Relaxed surfaces of Sr2Zn3PtYK (P-3m1)

Miller indices refer to the conventional cell with roughly a = 4.4 Å, c = 30.4 Å. A slab's termination, or an adsorbate's site, needn't be the most stable one. Unless it was free, the lattice is the bulk crystal's, which may come from another functional.

A (11-27) slab (12 K, 12 Pt, 24 Sr, 12 Y and 36 Zn atoms), relaxed in r2SCAN+rVV10 with the first 62 atoms held:
96
Lattice="7.6743 0 0 3.8372 34.3224 0 0 0 31.5989" pbc="T T F"
Zn 3.837 5.494 12.172
Zn 1.279 5.558 12.204
Y 8.953 25.31 12.274
Sr 5.116 20.915 12.532
Zn 5.116 1.549 12.657
Pt 7.674 1.6 12.683
K 6.395 16.446 12.752
K 5.116 11.871 12.918
Pt 3.837 26.716 12.987
Zn 6.395 26.767 13.013
Sr 6.395 7.402 13.138
Y 2.558 3.007 13.395
Zn 2.558 22.759 13.466
Zn 7.674 22.822 13.498
Sr 10.232 33.045 13.709
Sr 8.953 28.593 13.937
Zn 7.674 4.493 14.148
Zn 5.116 4.557 14.18
Y 5.116 24.309 14.251
Sr 8.953 19.914 14.508
Zn 1.279 0.548 14.633
Pt 3.837 0.599 14.659
K 2.558 15.445 14.728
K 1.279 10.87 14.894
Pt 7.674 25.715 14.963
Zn 10.232 25.766 14.989
Sr 2.558 6.401 15.114
Y 6.395 2.006 15.372
Zn 6.395 21.758 15.442
Zn 3.837 21.821 15.474
Sr 6.395 32.044 15.685
Sr 5.116 27.592 15.913
Zn 3.837 3.492 16.125
Zn 1.279 3.556 16.157
Y 8.953 23.308 16.227
Sr 5.116 18.913 16.485
Pt 3.837 33.921 16.636
Zn 8.953 33.87 16.61
K 6.395 14.444 16.705
K 5.116 9.869 16.871
Pt 3.837 24.714 16.94
Zn 6.395 24.765 16.965
Sr 6.395 5.4 17.091
Y 2.558 1.005 17.348
Zn 2.558 20.757 17.418
Zn 7.674 20.82 17.451
Sr 10.232 31.044 17.662
Sr 8.953 26.591 17.89
Zn 7.674 2.491 18.101
Zn 5.116 2.555 18.133
Y 5.116 22.307 18.204
Sr 8.953 17.912 18.461
Zn 5.116 32.869 18.586
Pt 7.674 32.92 18.612
K 2.558 13.443 18.681
K 1.279 8.868 18.847
Pt 7.674 23.713 18.916
Zn 10.232 23.764 18.942
Sr 2.558 4.399 19.067
Y 6.395 0.004 19.325
Zn 3.837 19.82 19.427
Zn 6.395 19.756 19.395
Sr 2.518 1.902 7.861
Zn 5.226 4.02 8.776
Pt 7.729 3.702 8.982
Y 2.5 4.978 9.583
Sr 6.393 0.911 9.7
Zn 7.561 6.282 10.091
Zn 5.096 6.386 10.13
Pt 3.9 2.598 10.564
K 2.463 17.696 10.563
Sr 9.014 22.153 10.579
Zn 1.336 2.458 10.711
K 8.94 12.97 10.707
Sr 2.504 8.318 11.072
Y 6.436 3.945 11.542
Zn 6.386 23.925 11.552
Zn 3.896 24.13 11.581
Sr 6.452 34.087 11.753
Sr 5.059 25.549 19.846
Zn 3.778 1.184 20.018
Zn 1.288 1.388 20.047
Y 8.913 21.369 20.057
Sr 5.17 16.995 20.527
K 6.408 12.343 20.892
Zn 6.339 22.856 20.888
Sr 6.335 3.161 21.02
K 5.212 7.618 21.036
Pt 3.774 22.715 21.035
Zn 2.578 18.927 21.468
Zn 7.787 19.032 21.508
Sr 8.956 24.402 21.899
Y 5.175 20.336 22.016
Pt 7.619 21.612 22.617
Zn 2.448 21.294 22.823
Sr 5.156 23.411 23.738

A (11-25) slab (10 K, 10 Pt, 20 Sr, 10 Y and 30 Zn atoms), relaxed in r2SCAN+rVV10 with the first 48 atoms held:
80
Lattice="7.6743 0 0 3.8372 32.5612 0 0 0 30.9097" pbc="T T F"
Sr 8.953 20.689 12.251
Sr 6.395 8.104 12.409
Zn 5.116 2.236 12.643
Pt 7.674 2.29 12.662
K 2.558 16.28 13.012
Zn 6.395 22.633 12.954
Zn 3.837 22.7 12.978
Y 2.558 3.773 13.198
Y 8.953 24.267 13.545
K 8.953 11.759 13.732
Zn 7.674 5.339 13.765
Zn 5.116 5.406 13.789
Sr 10.232 32.12 14.03
Pt 3.837 25.75 14.081
Zn 6.395 25.803 14.101
Sr 5.116 19.936 14.334
Sr 2.558 7.35 14.493
Zn 1.279 1.482 14.726
Pt 3.837 1.536 14.745
Sr 8.953 27.727 14.797
Zn 10.232 21.879 15.037
K 6.395 15.527 15.095
Zn 7.674 21.947 15.061
Y 6.395 3.019 15.282
Y 5.116 23.513 15.628
Zn 3.837 4.585 15.848
K 5.116 11.005 15.815
Zn 1.279 4.653 15.873
Sr 6.395 31.366 16.113
Pt 7.674 24.996 16.164
Zn 10.232 25.05 16.184
Sr 8.953 19.182 16.417
Sr 6.395 6.596 16.576
Zn 5.116 0.729 16.809
Pt 7.674 0.782 16.828
Sr 5.116 26.974 16.88
Zn 6.395 21.126 17.12
Zn 3.837 21.193 17.145
K 2.558 14.773 17.178
Y 2.558 2.265 17.365
Y 8.953 22.76 17.711
Zn 7.674 3.832 17.932
K 1.279 10.252 17.898
Zn 5.116 3.899 17.956
Pt 3.837 24.242 18.248
Zn 6.395 24.296 18.267
Sr 5.116 18.428 18.5
Sr 2.558 5.843 18.659
Sr 2.496 2.072 7.803
Zn 5.216 4.226 8.534
Pt 7.734 3.963 8.761
Y 2.501 5.276 9.297
Zn 7.567 6.666 9.548
Zn 5.099 6.772 9.594
Sr 6.381 1.246 9.797
Sr 2.495 8.795 10.254
Pt 3.885 2.991 10.453
Zn 1.322 2.859 10.598
K 6.026 17.644 10.612
K 5.331 12.575 11.19
Y 6.441 4.491 11.257
Zn 3.832 6.185 11.746
Zn 1.276 6.277 11.78
Sr 2.611 0.336 11.976
Sr 8.901 26.196 18.934
Zn 2.561 20.255 19.13
Zn 7.679 20.347 19.164
K 6.181 13.957 19.72
Y 5.071 22.041 19.653
K 5.486 8.888 20.298
Zn 10.189 23.674 20.312
Pt 7.627 23.542 20.457
Sr 9.016 17.737 20.656
Sr 5.131 25.286 21.112
Zn 6.412 19.76 21.316
Zn 3.944 19.866 21.362
Y 9.011 21.256 21.613
Pt 3.778 22.569 22.148
Zn 6.295 22.306 22.376
Sr 9.016 24.46 23.107

A (11-23) slab (10 K, 10 Pt, 20 Sr, 10 Y and 30 Zn atoms), relaxed in r2SCAN+rVV10 with the first 32 atoms held:
80
Lattice="7.6743 0 0 3.8372 31.3322 0 0 0 26.0509" pbc="T T F"
Y 2.558 3.607 10.969
Pt 7.674 25.037 11.086
Zn 10.232 25.093 11.099
Zn 7.674 5.235 11.322
Zn 5.116 5.305 11.338
K 6.395 15.509 11.285
Sr 5.116 27.092 11.533
Sr 2.558 7.325 11.776
Sr 8.953 19.308 12.11
Sr 10.232 30.873 12.353
Zn 6.395 21.328 12.548
K 5.116 11.124 12.6
Zn 3.837 21.398 12.564
Zn 1.279 1.54 12.787
Pt 3.837 1.596 12.799
Y 8.953 23.026 12.917
Y 6.395 3.137 13.134
Pt 3.837 24.567 13.251
Zn 6.395 24.623 13.264
Zn 1.279 4.835 13.502
Zn 3.837 4.765 13.487
K 2.558 15.039 13.45
Sr 8.953 26.622 13.698
Sr 6.395 6.855 13.941
Sr 5.116 18.838 14.275
Sr 6.395 30.403 14.518
Zn 2.558 20.858 14.713
Zn 7.674 20.928 14.729
K 8.953 10.654 14.765
Zn 5.116 1.071 14.952
Pt 7.674 1.126 14.964
Y 5.116 22.556 15.082
Sr 8.975 20.493 7.728
K 5.297 12.307 7.961
Sr 6.305 0.532 8.158
Zn 6.397 22.519 8.246
Zn 3.92 22.582 8.247
Zn 1.365 2.765 8.363
Pt 3.88 2.687 8.657
Y 9.005 23.929 8.728
K 2.354 16.1 8.782
Zn 6.366 25.341 8.813
Y 6.353 4.069 8.942
Pt 3.859 25.204 9
Zn 3.753 5.502 9.055
Zn 1.268 5.632 9.121
Sr 6.322 7.689 9.529
Sr 9.043 27.527 9.46
Sr 5.123 19.847 9.819
Sr 2.563 0.068 10.175
K 1.411 11.481 10.161
Zn 10.235 21.762 10.373
Zn 7.675 21.862 10.391
Pt 7.712 2.073 10.529
Zn 5.144 1.981 10.678
Y 5.104 23.492 10.869
Y 2.57 2.671 15.182
Zn 10.205 24.182 15.373
Pt 7.637 24.09 15.522
Zn 7.673 4.301 15.66
Zn 5.114 4.401 15.678
K 6.263 14.682 15.89
Sr 5.112 26.095 15.876
Sr 2.552 6.316 16.232
Sr 9.027 18.474 16.522
Sr 10.143 29.968 16.591
Zn 6.406 20.531 16.93
Zn 3.921 20.661 16.996
Pt 3.816 0.959 17.051
Y 8.996 22.094 17.109
Zn 1.309 0.822 17.238
Y 6.344 2.234 17.323
K 5.32 10.063 17.269
Pt 3.794 23.476 17.394
Zn 6.309 23.398 17.688
Zn 1.278 3.644 17.805
Zn 3.754 3.581 17.804
Sr 9.044 25.631 17.893
K 2.378 13.856 18.09
Sr 6.374 5.67 18.323

A (11-24) slab (10 K, 10 Pt, 20 Sr, 10 Y and 30 Zn atoms), relaxed in r2SCAN+rVV10 with the first 28 atoms held:
80
Lattice="7.6743 0 0 0 31.8757 0 0 0 26.1151" pbc="T T F"
Sr 2.558 7.816 11.42
Sr 6.395 0.011 11.467
K 6.395 16.015 11.486
Y 5.116 24.019 11.497
Pt 0 25.534 11.935
Zn 1.279 1.976 12.036
Zn 2.558 25.588 11.951
Pt 3.837 2.031 12.052
Y 6.395 3.546 12.49
K 5.116 11.55 12.501
Sr 5.116 27.554 12.52
Sr 1.279 19.749 12.567
Zn 3.837 5.146 12.954
Zn 1.279 5.215 12.973
Zn 6.395 21.734 13.142
Zn 3.837 21.803 13.162
Sr 6.395 7.2 13.548
K 2.558 15.399 13.614
Y 1.279 23.403 13.625
Sr 2.558 31.271 13.595
Pt 3.837 24.918 14.063
Zn 6.395 24.973 14.079
Pt 0 1.415 14.18
Zn 5.116 1.36 14.164
Y 2.558 2.93 14.618
K 1.279 10.934 14.629
Sr 1.279 26.938 14.648
Sr 5.116 19.133 14.695
Zn 1.274 3.714 7.819
K 5.298 13.031 7.944
Pt 3.725 3.577 8.118
Sr 1.354 21.334 8.228
Sr 4.734 28.391 8.33
Y 6.26 4.717 8.4
Zn 3.697 6.213 8.648
Zn 1.2 6.267 8.648
Zn 6.429 23.263 8.879
Zn 3.936 23.429 8.863
K 2.351 16.824 8.996
Sr 2.424 0.773 9.212
Sr 6.319 8.342 9.196
Y 1.339 24.721 9.429
Zn 6.363 26.061 9.694
Zn 5.144 2.43 9.855
Pt 3.822 26.077 9.86
Pt 0.02 2.815 9.964
K 1.414 12.087 10.087
Sr 5.134 20.494 10.287
Y 2.614 4.121 10.521
Sr 1.204 28.176 10.598
Zn 7.655 5.763 10.829
Zn 5.109 5.938 10.889
Zn 2.573 22.419 10.976
Zn 0.032 22.467 10.996
Zn 5.101 4.529 15.139
Zn 7.642 4.481 15.119
Zn 2.565 21.01 15.226
Zn 0.019 21.186 15.286
Sr 6.471 30.648 15.517
Y 5.06 22.828 15.594
Sr 2.54 6.455 15.828
K 6.26 14.861 16.028
Pt 7.654 24.134 16.151
Pt 3.853 0.872 16.255
Zn 2.531 24.519 16.26
Zn 1.311 0.887 16.421
Y 6.335 2.228 16.686
Sr 1.355 18.607 16.919
Sr 5.25 26.176 16.903
K 5.323 10.125 17.119
Zn 1.246 3.686 17.236
Zn 3.738 3.52 17.252
Zn 3.977 20.735 17.468
Zn 6.475 20.681 17.467
Y 1.414 22.232 17.715
Sr 2.94 30.433 17.785
Sr 6.32 5.614 17.887
Pt 3.949 23.372 17.997
K 2.377 13.918 18.171
Zn 6.4 23.235 18.296

A (11-22) slab (10 K, 10 Pt, 20 Sr, 10 Y and 30 Zn atoms), relaxed in r2SCAN+rVV10 with the first 28 atoms held:
80
Lattice="7.6743 0 0 0 30.9381 0 0 0 25.9686" pbc="T T F"
Sr 2.558 8.687 11.044
Y 1.279 24.429 11.084
Pt 3.837 25.99 11.31
Zn 6.395 26.047 11.318
K 5.116 12.534 11.601
Sr 1.279 28.072 11.611
Sr 6.395 0.963 12.165
K 2.558 16.5 12.175
Zn 1.279 2.988 12.458
Pt 3.837 3.044 12.466
Y 6.395 4.605 12.692
Sr 5.116 20.347 12.732
Zn 1.279 6.325 12.941
Zn 3.837 6.254 12.931
Zn 2.558 22.393 13.028
Zn 0 22.463 13.038
Sr 6.395 8.37 13.237
Y 5.116 24.112 13.276
Pt 0 25.673 13.502
Zn 2.558 25.729 13.51
K 1.279 12.217 13.794
Sr 5.116 27.754 13.803
Sr 2.558 0.646 14.358
K 6.395 16.183 14.367
Pt 0 2.727 14.659
Zn 5.116 2.671 14.651
Y 2.558 4.288 14.885
Sr 1.279 20.03 14.924
K 1.147 25.257 6.181
Sr 6.342 1.68 7.904
Zn 1.384 4.016 8.013
Sr 5.142 21.255 8.232
Pt 3.89 3.846 8.299
Y 6.329 5.255 8.502
Zn 3.728 6.666 8.491
Zn 1.257 6.784 8.531
Zn 2.555 23.22 8.588
Zn 0.038 23.293 8.615
Sr 6.326 8.878 8.774
K 1.457 12.708 9.038
Y 5.145 24.746 8.994
Zn 2.543 26.305 9.053
Pt 0.007 26.1 9.189
Sr 5.273 28.359 9.449
K 6.248 16.913 9.646
Sr 2.558 1.34 9.938
Pt 0.051 3.372 10.176
Zn 5.163 3.227 10.336
Sr 1.287 20.731 10.406
Y 2.609 4.901 10.619
Zn 0.001 6.617 10.758
Zn 5.113 6.723 10.777
Zn 6.395 22.699 10.816
Zn 3.841 22.783 10.819
Zn 7.67 5.934 15.15
Zn 5.116 6.018 15.153
Zn 6.398 21.994 15.192
Zn 3.837 22.1 15.211
Y 1.228 23.816 15.349
Sr 2.55 7.986 15.563
Zn 6.349 25.49 15.632
Pt 3.787 25.346 15.792
Sr 1.279 27.378 16.031
K 5.263 11.805 16.322
Sr 6.239 0.358 16.52
Pt 3.83 2.617 16.78
Zn 1.294 2.412 16.916
K 2.38 16.01 16.931
Y 6.366 3.971 16.974
Sr 5.185 19.839 17.195
Zn 3.799 5.424 17.354
Zn 1.282 5.498 17.38
Zn 2.581 21.933 17.438
Zn 0.109 22.052 17.478
Y 5.182 23.462 17.467
Sr 6.369 7.462 17.736
Pt 7.622 24.871 17.669
Zn 2.453 24.701 17.956
Sr 5.17 27.037 18.064
K 2.69 3.461 19.787

A (11-22) slab (10 K, 10 Pt, 20 Sr, 10 Y and 30 Zn atoms), relaxed in r2SCAN+rVV10 with the first 32 atoms held:
80
Lattice="7.6743 0 0 0 30.9381 0 0 0 28.1611" pbc="T T F"
Sr 2.558 1.28 12.165
K 6.395 16.817 12.175
Zn 5.116 3.305 12.458
Pt 0 3.362 12.466
Y 2.558 4.922 12.692
Sr 1.279 20.664 12.732
Zn 0 6.571 12.931
Zn 5.116 6.642 12.941
Zn 6.395 22.71 13.028
Zn 3.837 22.781 13.038
Sr 2.558 8.687 13.237
Y 1.279 24.429 13.276
Pt 3.837 25.99 13.502
Zn 6.395 26.047 13.51
K 5.116 12.534 13.794
Sr 1.279 28.072 13.803
Sr 6.395 0.963 14.358
K 2.558 16.5 14.367
Zn 1.279 2.988 14.651
Pt 3.837 3.044 14.659
Y 6.395 4.605 14.885
Sr 5.116 20.347 14.924
Zn 1.279 6.325 15.134
Zn 3.837 6.254 15.123
Zn 2.558 22.393 15.22
Zn 0 22.463 15.23
Sr 6.395 8.37 15.43
Y 5.116 24.112 15.469
Pt 0 25.673 15.695
Zn 2.558 25.729 15.703
K 1.279 12.217 15.986
Sr 5.116 27.754 15.996
Sr 2.535 2.054 7.839
Zn 5.219 4.352 8.023
Pt 0.056 4.153 8.306
Y 2.493 5.553 8.526
Zn 7.563 6.958 8.479
Zn 5.09 7.069 8.508
Sr 2.503 9.178 8.717
K 5.453 13.11 8.867
K 2.39 17.369 9.606
Sr 6.376 1.684 9.953
Pt 3.887 3.619 10.17
Zn 1.323 3.497 10.332
Sr 5.177 21.123 10.529
Y 6.445 5.219 10.631
Zn 3.832 6.954 10.757
Zn 1.275 7.059 10.773
Zn 2.553 23.159 10.831
Zn 0.066 23.317 10.81
Sr 6.378 9.014 10.89
Y 5.139 24.707 11.217
Zn 2.516 26.207 11.202
K 1.521 12.867 11.324
Pt 7.673 26.029 11.382
Sr 5.23 28.35 11.676
Sr 2.445 0.685 16.485
Pt 0.002 3.005 16.779
K 6.153 16.168 16.838
Y 2.535 4.328 16.944
Zn 5.158 2.827 16.959
Zn 5.121 5.876 17.33
Sr 1.297 20.02 17.271
Zn 7.608 5.717 17.352
Zn 6.4 21.975 17.389
Zn 3.843 22.081 17.404
Y 1.23 23.816 17.53
Sr 2.497 7.912 17.632
Zn 6.351 25.537 17.829
Pt 3.788 25.415 17.991
Sr 1.299 27.351 18.208
K 5.284 11.665 18.555
K 2.221 15.925 19.294
Sr 5.171 19.856 19.444
Y 5.181 23.481 19.635
Zn 2.584 21.965 19.653
Zn 0.111 22.077 19.682
Pt 7.618 24.882 19.855
Zn 2.455 24.683 20.138
Sr 5.14 26.98 20.322

A (11-21) slab (10 K, 10 Pt, 20 Sr, 10 Y and 30 Zn atoms), relaxed in r2SCAN+rVV10 with the first 32 atoms held:
80
Lattice="7.6743 0 0 3.8372 30.6993 0 0 0 26.3189" pbc="T T F"
Sr 2.558 1.61 11.089
Zn 5.116 3.651 11.237
Pt 7.674 3.708 11.241
Y 2.558 5.28 11.355
Zn 7.674 6.942 11.475
Zn 5.116 7.013 11.48
Sr 2.558 9.075 11.63
K 5.116 12.952 11.91
K 2.558 16.948 12.199
Sr 5.116 20.825 12.48
Zn 10.232 22.887 12.629
Zn 7.674 22.958 12.634
Y 5.116 24.62 12.754
Pt 7.674 26.192 12.868
Zn 10.232 26.249 12.872
Sr 5.116 28.29 13.02
Sr 6.395 1.45 13.299
Zn 1.279 3.491 13.447
Pt 3.837 3.548 13.451
Y 6.395 5.12 13.565
Zn 3.837 6.782 13.685
Zn 1.279 6.853 13.69
Sr 6.395 8.915 13.839
K 8.953 12.792 14.12
K 6.395 16.788 14.409
Sr 8.953 20.665 14.689
Zn 6.395 22.727 14.838
Zn 3.837 22.798 14.844
Y 8.953 24.46 14.964
Pt 3.837 26.033 15.078
Zn 6.395 26.09 15.082
Sr 8.953 28.13 15.229
K 8.711 25.259 5.602
Sr 5.149 21.439 7.929
Zn 7.742 23.487 8.213
Zn 10.244 23.478 8.169
Zn 10.199 26.379 8.364
Y 5.193 24.961 8.468
Pt 7.666 26.342 8.595
Sr 5.232 28.568 8.666
Zn 1.332 4 8.947
Sr 6.321 1.794 9.026
Pt 3.848 4.102 9.165
Zn 3.769 6.884 9.18
Zn 1.283 7.031 9.228
Y 6.372 5.449 9.28
Sr 6.333 9.085 9.361
K 9.124 12.935 9.35
K 6.253 17.201 9.648
Sr 8.978 21.059 10.128
Zn 6.399 23.013 10.412
Zn 3.839 23.138 10.4
Pt 3.832 26.361 10.608
Y 8.928 24.788 10.664
Zn 6.384 26.484 10.731
Sr 9.012 28.435 10.732
Sr 2.5 1.305 15.587
Zn 5.128 3.256 15.588
Pt 7.679 3.379 15.711
Y 2.584 4.952 15.655
Zn 7.673 6.602 15.919
Zn 5.113 6.727 15.906
Sr 2.534 8.681 16.191
K 5.258 12.539 16.671
K 2.388 16.805 16.969
Sr 5.179 20.655 16.958
Y 5.14 24.291 17.039
Zn 10.229 22.709 17.091
Zn 7.742 22.856 17.139
Pt 7.663 25.638 17.154
Sr 5.191 27.946 17.293
Zn 10.18 25.74 17.372
Sr 6.279 1.172 17.653
Pt 3.845 3.398 17.724
Y 6.319 4.779 17.851
Zn 1.312 3.361 17.955
Zn 1.268 6.262 18.15
Zn 3.769 6.253 18.105
Sr 6.363 8.301 18.389
K 2.8 4.481 20.716

A (11-21) slab (10 K, 10 Pt, 20 Sr, 10 Y and 30 Zn atoms), relaxed in r2SCAN+rVV10 with the first 32 atoms held:
80
Lattice="7.6743 0 0 3.8372 30.6993 0 0 0 26.3288" pbc="T T F"
K 6.395 17.108 11.099
Sr 8.953 20.985 11.38
Zn 6.395 23.046 11.529
Zn 3.837 23.118 11.534
Y 8.953 24.779 11.654
Pt 3.837 26.352 11.768
Zn 6.395 26.409 11.772
Sr 8.953 28.45 11.92
Sr 2.558 1.61 12.199
Zn 5.116 3.651 12.347
Pt 7.674 3.708 12.351
Y 2.558 5.28 12.465
Zn 7.674 6.942 12.585
Zn 5.116 7.013 12.59
Sr 2.558 9.075 12.739
K 5.116 12.952 13.02
K 2.558 16.948 13.309
Sr 5.116 20.825 13.589
Zn 10.232 22.887 13.739
Zn 7.674 22.958 13.744
Y 5.116 24.62 13.864
Pt 7.674 26.192 13.978
Zn 10.232 26.249 13.982
Sr 5.116 28.29 14.13
Sr 6.395 1.45 14.409
Zn 1.279 3.491 14.556
Pt 3.837 3.548 14.561
Y 6.395 5.12 14.674
Zn 3.837 6.782 14.795
Zn 1.279 6.853 14.8
Sr 6.395 8.915 14.949
K 8.953 12.792 15.229
Zn 5.202 4.336 7.847
Sr 2.489 1.995 7.897
Pt 7.712 4.195 8.14
Zn 7.561 7.008 8.11
Zn 5.087 7.102 8.134
K 5.43 13.174 8.076
Y 2.482 5.598 8.244
Sr 2.504 9.227 8.195
K 2.395 17.467 8.501
Sr 5.176 21.291 9.147
Zn 10.231 23.347 9.305
Zn 7.743 23.495 9.271
Zn 10.194 26.396 9.456
Y 5.146 24.911 9.581
Pt 7.676 26.246 9.652
Sr 5.22 28.585 9.802
Sr 6.386 1.815 9.961
Pt 3.879 3.84 10.055
Zn 1.317 3.719 10.214
Y 6.442 5.421 10.379
Zn 3.83 7.138 10.382
Zn 1.274 7.256 10.393
Sr 6.369 9.222 10.372
K 9.185 13.1 10.533
K 6.164 16.8 15.796
Zn 6.401 22.644 15.936
Zn 3.845 22.762 15.947
Y 8.907 24.479 15.95
Sr 8.979 20.678 15.957
Zn 6.358 26.181 16.115
Pt 3.795 26.06 16.274
Sr 8.962 28.085 16.368
Sr 2.454 1.315 16.527
Pt 7.673 3.654 16.677
Y 2.529 4.989 16.748
Zn 5.154 3.504 16.873
Zn 5.117 6.553 17.024
Zn 7.605 6.405 17.058
Sr 2.498 8.609 17.182
K 5.28 12.433 17.828
Sr 5.17 20.673 18.134
Y 5.193 24.301 18.084
Zn 10.262 22.798 18.195
Zn 7.788 22.891 18.219
Pt 7.637 25.705 18.188
K 2.244 16.726 18.253
Sr 5.186 27.904 18.432
Zn 10.146 25.563 18.481

A (01-13) slab (6 K, 6 Pt, 12 Sr, 6 Y and 18 Zn atoms), relaxed in r2SCAN+rVV10 with the first 20 atoms held:
48
Lattice="4.4308 0 0 -2.2154 32.7116 0 0 0 27.3679" pbc="T T F"
Sr 2.215 29.1 11.372
Zn 2.215 6.432 11.695
Zn 0 23.579 12.081
Sr 0 0.911 12.405
Y 2.215 25.656 12.667
Zn 2.215 3.276 12.882
Zn 0 6.815 12.918
K 0 13.355 13.192
Pt 0 27.582 13.309
Sr 2.215 9.267 13.362
Sr 2.215 22.095 14.006
Pt 0 3.78 14.059
K 0 18.006 14.176
Zn 0 24.546 14.45
Zn 2.215 28.085 14.486
Y 2.215 5.706 14.701
Sr 0 30.451 14.963
Zn 0 7.782 15.287
Zn 2.215 24.929 15.673
Sr 2.215 2.261 15.996
Sr 0 27.749 7.897
Zn 0 4.665 8.306
Y 0 24.435 9.243
Zn 0 2.113 9.3
Zn 2.215 5.169 9.341
K 2.215 11.835 9.44
Pt 2.215 26.306 9.625
Sr 0 7.713 9.654
K 2.215 16.554 10.285
Pt 2.215 2.69 10.418
Sr 0 20.811 10.471
Zn 2.215 23.161 10.812
Zn 0 26.791 10.9
Y 0 4.359 11.242
Y 0 27.002 16.126
Zn 0 4.57 16.468
Zn 2.215 8.201 16.556
Sr 0 10.551 16.897
Pt 2.215 28.672 16.95
K 2.215 14.807 17.083
Pt 2.215 5.055 17.742
Sr 0 23.649 17.714
K 2.215 19.527 17.928
Zn 2.215 26.193 18.026
Y 0 6.927 18.125
Zn 0 29.248 18.068
Zn 0 26.696 19.062
Sr 0 3.612 19.471

A (20-21) slab (12 K, 12 Pt, 24 Sr, 12 Y and 36 Zn atoms), relaxed in r2SCAN+rVV10 with the first 44 atoms held:
96
Lattice="4.4308 0 0 2.2154 61.3585 0 0 0 29.1042" pbc="T T F"
Sr 4.431 32.17 12.12
K 2.215 12.88 12.193
Zn 2.215 53.612 12.182
Y 4.431 35.843 12.35
Pt 2.215 56.849 12.385
Sr 4.431 39.64 12.588
Sr 2.215 20.759 12.686
Pt 4.431 3.55 12.89
Y 2.215 24.556 12.924
Zn 4.431 6.786 13.093
K 4.431 47.518 13.082
Sr 2.215 28.228 13.155
Zn 2.215 34.132 13.524
Zn 4.431 53.461 13.454
Zn 2.215 37.497 13.735
Zn 4.431 56.826 13.665
Sr 2.215 1.371 14.035
Zn 4.431 22.813 14.097
K 2.215 43.439 14.108
Y 2.215 5.044 14.265
Pt 4.431 26.049 14.3
Sr 2.215 8.841 14.503
Sr 2.215 51.318 14.601
Pt 4.431 34.109 14.805
Y 2.215 55.115 14.839
K 2.215 16.719 14.997
Zn 4.431 37.346 15.007
Sr 2.215 58.788 15.069
Zn 4.431 3.333 15.439
Zn 2.215 22.662 15.369
Zn 2.215 26.027 15.58
Zn 4.431 6.698 15.65
Sr 2.215 31.93 15.95
K 4.431 12.64 16.022
Zn 4.431 53.372 16.012
Y 2.215 35.603 16.18
Pt 4.431 56.609 16.214
Sr 2.215 39.4 16.418
Sr 4.431 20.519 16.516
Pt 2.215 3.31 16.719
Y 4.431 24.316 16.754
Zn 2.215 6.547 16.922
K 2.215 47.279 16.911
Sr 4.431 27.988 16.984
Zn 4.431 4.105 7.86
Zn 4.431 6.791 8.032
Sr 4.431 21.121 8.986
Pt 2.215 4.023 9.147
K 2.215 47.75 9.113
Zn 2.215 6.759 9.168
Y 4.431 24.888 9.273
Sr 4.431 28.509 9.551
Zn 4.431 34.577 9.731
Zn 4.431 37.497 9.936
K 4.431 43.47 10.025
Sr 4.431 1.69 10.095
Zn 2.215 23.101 10.206
Pt 2.215 26.374 10.41
Sr 4.431 8.982 10.49
Y 4.431 5.233 10.594
K 4.431 17.023 10.846
Sr 4.431 51.586 10.864
Pt 2.215 34.613 11.016
Zn 2.215 37.403 11.071
Y 4.431 55.377 11.195
Sr 4.431 59.051 11.415
Zn 2.215 3.469 11.618
Zn 4.431 22.948 11.551
Zn 2.215 7.002 11.805
Zn 4.431 26.28 11.779
Zn 4.431 33.879 17.325
Zn 2.215 53.157 17.3
Zn 2.215 56.689 17.486
Zn 4.431 37.21 17.553
Sr 4.431 1.108 17.689
Y 4.431 4.782 17.909
Zn 2.215 22.756 18.033
Pt 2.215 25.545 18.088
Sr 4.431 8.573 18.24
K 4.431 43.136 18.258
Y 4.431 54.926 18.51
Sr 4.431 51.177 18.614
Pt 2.215 33.785 18.694
Zn 2.215 37.057 18.898
Sr 4.431 58.469 19.009
K 4.431 16.688 19.079
Zn 4.431 22.662 19.168
Zn 4.431 25.581 19.373
Sr 4.431 31.65 19.553
Y 4.431 35.271 19.831
Zn 2.215 53.399 19.936
K 2.215 12.409 19.991
Pt 2.215 56.135 19.957
Sr 4.431 39.038 20.118
Zn 4.431 53.368 21.073
Zn 4.431 56.053 21.244

A (01-11) slab (6 K, 6 Pt, 12 Sr, 6 Y and 18 Zn atoms), relaxed in r2SCAN+rVV10 with the first 20 atoms held:
48
Lattice="4.4308 0 0 -2.2154 30.8587 0 0 0 27.5415" pbc="T T F"
Zn 2.215 8.09 11.587
Zn 2.215 27.545 11.727
Zn 2.215 4.745 12.007
Zn 2.215 24.2 12.147
Sr 0 29.734 12.742
Zn 0 8.178 12.865
K 2.215 18.292 12.887
Y 0 26.083 13.2
Pt 0 4.961 13.269
Sr 0 22.308 13.673
Sr 2.215 10.459 13.869
Y 2.215 6.684 14.342
Pt 2.215 27.807 14.273
K 0 14.475 14.654
Zn 2.215 24.589 14.676
Sr 2.215 3.033 14.799
Zn 0 8.568 15.395
Zn 0 28.022 15.535
Zn 0 5.222 15.814
Zn 0 24.677 15.954
Zn 0 7.229 7.883
Zn 0 4.533 8.211
K 0 17.881 8.878
Zn 2.215 7.437 9.008
Sr 2.215 29.297 9.136
Pt 2.215 4.763 9.466
Y 2.215 25.682 9.548
Sr 0 9.838 9.92
Sr 2.215 21.887 9.938
Pt 0 27.356 10.39
K 2.215 13.944 10.617
Y 0 6.194 10.667
Zn 0 24.11 10.807
Sr 0 2.611 10.892
Sr 2.215 30.156 16.649
Zn 2.215 8.657 16.734
K 0 18.823 16.924
Y 2.215 26.574 16.874
Pt 2.215 5.411 17.151
Sr 0 10.88 17.603
Sr 2.215 22.929 17.621
Y 0 7.085 17.994
Pt 0 28.004 18.075
Sr 0 3.47 18.406
Zn 0 25.331 18.534
K 2.215 14.886 18.664
Zn 2.215 28.234 19.33
Zn 2.215 25.539 19.658
